Relaxed point defects in Cs2O (R-3m)

Each is one defect in a periodic cell, named by the atoms that it adds and removes. Nearby atoms may have rearranged, and its site needn't be the most stable one. Unless it was free, the lattice is the bulk crystal's, which may come from another functional.

One O vacancy (Cs32O15, charge +2), relaxed in r2SCAN+rVV10:
47
Lattice="8.2649 -4.7718 -6.4737 0 9.5435 -6.4737 8.2649 4.7718 6.4737" pbc="T T T"
Cs 8.267 -2.224 -8.062
Cs 2.223 8.257 -8.073
Cs 14.303 8.255 -8.067
Cs 6.162 1.192 -7.979
Cs 10.364 1.193 -7.979
Cs 4.114 4.732 -7.978
Cs 12.406 4.733 -7.977
Cs 8.261 4.769 -8.021
Cs 6.219 8.376 -7.981
Cs 10.308 8.374 -7.981
O 10.248 -1.334 -6.472
O 4.131 2.387 -6.474
O 8.262 2.36 -6.534
O 12.395 2.386 -6.474
O 6.167 5.979 -6.533
O 10.349 5.98 -6.529
O 14.541 6.103 -6.474
Cs 6.235 3.605 -4.97
Cs 10.291 3.603 -4.971
Cs 8.26 7.125 -4.969
Cs 8.264 0.055 -4.93
Cs 4.171 7.14 -4.931
Cs 12.349 7.137 -4.926
Cs 4.176 2.412 -1.556
Cs 8.268 2.425 -1.509
Cs 12.351 2.407 -1.55
Cs 6.233 5.944 -1.507
Cs 10.293 5.941 -1.505
Cs 8.262 9.486 -1.549
O 3.968 0.004 -0.011
O 8.265 0.002 -0.006
O 12.563 -0.002 -0.003
O 14.547 3.434 -0.009
O 6.174 3.565 0.048
O 10.241 10.882 -0.003
O 10.359 3.568 0.062
O 8.266 7.185 0.06
Cs 6.222 1.171 1.497
Cs 10.308 1.166 1.5
Cs 4.117 4.809 1.502
Cs 8.262 4.775 1.544
Cs 12.416 4.814 1.5
Cs 6.16 8.35 1.505
Cs 10.365 8.355 1.503
Cs 2.225 1.284 1.588
Cs 14.303 1.287 1.587
Cs 8.26 11.765 1.587

One O vacancy (Cs32O15), relaxed in r2SCAN+rVV10:
47
Lattice="8.2649 -4.7718 -6.4737 0 9.5435 -6.4737 8.2649 4.7718 6.4737" pbc="T T T"
Cs 8.264 -2.178 -8.015
Cs 6.203 1.22 -7.953
Cs 4.17 4.744 -7.961
Cs 12.354 4.736 -7.957
Cs 2.28 8.231 -8.047
Cs 14.24 8.228 -8.047
Cs 6.233 8.318 -7.959
Cs 10.291 8.318 -7.963
Cs 10.323 1.215 -7.948
Cs 8.265 4.762 -7.905
O 6.203 -1.215 -6.464
O 10.318 -1.219 -6.458
O 4.119 9.54 -6.473
O 8.264 2.374 -6.37
O 6.192 5.969 -6.376
O 10.342 5.968 -6.379
Cs 8.26 -0.004 -4.891
Cs 6.183 3.573 -4.898
Cs 10.34 3.575 -4.895
Cs 4.127 7.159 -4.902
Cs 8.265 7.176 -4.9
Cs 12.399 7.161 -4.903
Cs 4.124 2.378 -1.573
Cs 8.261 2.371 -1.586
Cs 12.4 2.383 -1.578
Cs 6.184 5.964 -1.586
Cs 10.334 5.966 -1.591
Cs 8.259 9.546 -1.588
O 6.185 3.571 -0.103
O 10.335 3.574 -0.106
O 8.259 7.168 -0.112
O 8.264 -0.001 -0.012
O 12.407 0 -0.007
O 4.128 7.152 -0.001
O 12.392 7.158 -0.013
O 6.203 10.755 -0.009
O 10.317 10.756 -0.012
Cs 8.262 4.779 1.423
Cs 6.241 1.222 1.478
Cs 10.29 1.222 1.474
Cs 4.171 4.799 1.483
Cs 12.351 4.803 1.475
Cs 6.201 8.317 1.473
Cs 10.323 8.32 1.47
Cs 8.261 11.719 1.542
Cs 2.285 1.308 1.574
Cs 14.243 1.308 1.568

One O vacancy (Cs32O15, charge +1, atomic moments summing to 0.1 μB), relaxed in r2SCAN+rVV10:
47
Lattice="8.2649 -4.7718 -6.4737 0 9.5435 -6.4737 8.2649 4.7718 6.4737" pbc="T T T"
Cs 2.244 8.246 -8.057
Cs 8.265 -2.206 -8.047
Cs 6.174 1.205 -7.985
Cs 10.353 1.205 -7.984
Cs 4.13 4.735 -7.984
Cs 12.392 4.736 -7.98
Cs 8.262 4.769 -8.01
Cs 14.276 8.243 -8.05
Cs 6.224 8.358 -7.988
Cs 10.304 8.358 -7.984
O 4.131 2.387 -6.474
O 8.263 2.371 -6.494
O 12.395 2.386 -6.474
O 6.179 5.973 -6.496
O 10.341 5.974 -6.492
O 14.496 6.027 -6.47
Cs 6.219 3.597 -4.958
Cs 10.307 3.595 -4.957
Cs 8.26 7.141 -4.96
Cs 8.264 0.033 -4.931
Cs 4.158 7.147 -4.931
Cs 12.365 7.144 -4.925
Cs 4.161 2.403 -1.555
Cs 8.267 2.408 -1.519
Cs 12.365 2.4 -1.549
Cs 10.308 5.949 -1.516
Cs 6.219 5.952 -1.518
Cs 8.26 9.509 -1.546
O 4.061 0 -0.014
O 8.264 0.002 -0.007
O 12.468 0 0
O 2.028 3.515 -0.005
O 14.5 3.514 -0.01
O 6.183 3.571 0.013
O 10.347 3.573 0.024
O 8.264 7.174 0.021
O 10.29 10.802 -0.002
Cs 6.224 1.185 1.501
Cs 10.302 1.183 1.506
Cs 4.134 4.807 1.505
Cs 8.263 4.776 1.535
Cs 12.398 4.809 1.506
Cs 6.172 8.34 1.51
Cs 10.354 8.343 1.508
Cs 2.255 1.297 1.569
Cs 14.28 1.299 1.573
Cs 8.262 11.747 1.566

One interstitial H atom (Cs32HO16, charge +1), loosely relaxed in r2SCAN+rVV10:
49
Lattice="8.2649 -4.7718 -6.4737 0 9.5435 -6.4737 8.2649 4.7718 6.4737" pbc="T T T"
Cs 14.233 8.222 -8.172
Cs 8.236 -2.31 -7.999
Cs 6.183 1.21 -7.992
Cs 10.357 1.186 -7.971
Cs 4.146 4.744 -7.99
Cs 12.408 4.744 -7.979
Cs 8.27 4.769 -8.022
Cs 2.126 8.274 -7.996
Cs 6.207 8.362 -7.977
Cs 10.309 8.364 -7.984
O 10.293 -1.248 -6.475
O 8.278 2.39 -6.499
O 2.077 5.958 -6.472
O 6.21 5.972 -6.495
O 10.367 5.983 -6.512
O 4.07 9.535 -6.476
O 16.483 9.521 -6.43
H 15.705 9.013 -6.157
Cs 6.222 3.594 -4.967
Cs 10.318 3.614 -4.963
Cs 8.286 7.139 -4.965
Cs 8.266 0.051 -4.946
Cs 4.18 7.141 -4.942
Cs 12.42 7.18 -4.948
Cs 12.37 2.413 -1.551
Cs 4.15 2.389 -1.528
Cs 8.261 2.404 -1.514
Cs 6.221 5.946 -1.514
Cs 10.31 5.95 -1.52
Cs 8.279 9.509 -1.546
O 8.278 0.001 -0.002
O 12.518 0.013 -0.019
O 6.19 3.576 0.03
O 10.342 3.571 0.023
O 14.464 3.585 -0.009
O 4.145 7.175 0
O 8.262 7.176 0.026
O 12.396 7.155 -0.01
O 6.282 10.857 -0.006
Cs 6.209 1.171 1.493
Cs 10.323 1.186 1.498
Cs 4.115 4.8 1.493
Cs 8.264 4.775 1.534
Cs 12.378 4.827 1.517
Cs 10.373 8.302 1.519
Cs 6.184 8.355 1.501
Cs 2.155 1.246 1.557
Cs 14.268 1.406 1.599
Cs 8.366 11.633 1.622

One interstitial H atom (Cs32HO16, charge -1), relaxed in r2SCAN+rVV10:
49
Lattice="8.2649 -4.7718 -6.4737 0 9.5435 -6.4737 8.2649 4.7718 6.4737" pbc="T T T"
Cs 6.227 1.173 -8.045
Cs 4.133 4.803 -8.044
Cs 8.373 4.828 -7.934
Cs 12.398 4.889 -7.867
Cs 10.44 8.285 -7.864
Cs 14.351 8.283 -7.864
O 8.275 2.385 -6.522
O 6.202 5.975 -6.521
O 10.289 5.94 -6.177
O 14.506 5.941 -6.174
O 12.399 9.593 -6.17
Cs 8.363 -0.05 -5.094
Cs 4.133 7.283 -5.102
Cs 6.215 3.592 -5.017
Cs 6.32 -3.557 -4.917
Cs 10.375 3.477 -4.912
Cs 0.074 7.256 -4.917
Cs 8.194 7.253 -4.914
Cs 12.397 7.161 -4.754
Cs 4.137 2.39 -1.795
Cs 6.3 -1.219 -1.663
Cs 8.33 2.309 -1.657
Cs 2.099 6.056 -1.657
Cs 6.165 6.054 -1.657
Cs 10.304 5.944 -1.572
Cs 12.4 2.256 -1.46
Cs 8.156 9.602 -1.463
O 4.133 -0.045 -0.387
O 2.028 3.605 -0.37
O 6.241 3.605 -0.363
O 8.263 -0.001 -0.07
O 10.325 3.57 -0.052
O 4.131 7.156 -0.062
O 8.254 7.156 -0.053
O 12.396 7.158 -0.072
O 14.47 3.572 -0.049
O 10.326 10.747 -0.049
Cs 2.17 1.255 1.292
Cs 6.097 1.253 1.299
Cs 4.134 4.662 1.311
Cs 8.172 4.724 1.379
Cs 12.398 4.755 1.456
Cs 10.314 8.364 1.455
Cs 10.215 1.215 1.557
Cs 6.157 8.249 1.56
H 4.129 2.378 3.186
Cs 10.229 3.553 4.81
Cs 8.199 7.082 4.815
O 8.264 4.771 6.399

One interstitial H atom (Cs32HO16, atomic moments summing to 0.8 μB), relaxed in r2SCAN+rVV10:
49
Lattice="8.2649 -4.7718 -6.4737 0 9.5435 -6.4737 8.2649 4.7718 6.4737" pbc="T T T"
Cs 10.326 1.239 -8.108
Cs 6.236 8.323 -8.104
Cs 6.206 1.184 -8.043
Cs 4.133 4.783 -8.039
Cs 8.326 4.805 -7.982
Cs 12.396 4.845 -7.907
Cs 10.386 8.293 -7.921
Cs 14.408 8.295 -7.923
O 8.273 2.385 -6.525
O 6.202 5.978 -6.522
O 10.3 5.945 -6.277
O 14.497 5.946 -6.283
O 12.4 9.569 -6.311
Cs 8.324 -0.032 -5.06
Cs 4.133 7.238 -5.052
Cs 6.203 3.587 -5.015
Cs 10.325 3.522 -4.933
Cs 0.057 7.189 -4.934
Cs 8.209 7.194 -4.933
Cs 12.399 7.166 -4.833
Cs 4.135 2.385 -1.724
Cs 8.31 2.36 -1.638
Cs 16.485 2.365 -1.639
Cs 6.202 6.012 -1.636
Cs 10.323 5.956 -1.572
Cs 10.299 13.095 -1.633
Cs 12.397 2.304 -1.524
Cs 8.204 9.577 -1.514
O 4.134 -0.02 -0.255
O 2.04 3.597 -0.269
O 6.229 3.599 -0.268
O 8.26 0.003 -0.057
O 10.327 3.566 -0.059
O 14.466 3.565 -0.057
O 4.131 7.153 -0.052
O 8.255 7.159 -0.055
O 12.396 7.158 -0.065
O 10.326 10.75 -0.051
Cs 2.122 1.244 1.362
Cs 6.146 1.244 1.364
Cs 4.135 4.704 1.357
Cs 8.21 4.742 1.412
Cs 10.288 1.225 1.527
Cs 14.505 1.226 1.529
Cs 12.398 4.765 1.452
Cs 6.205 8.295 1.537
Cs 10.327 8.359 1.456
H 4.132 2.384 3.195
O 8.27 4.776 6.416
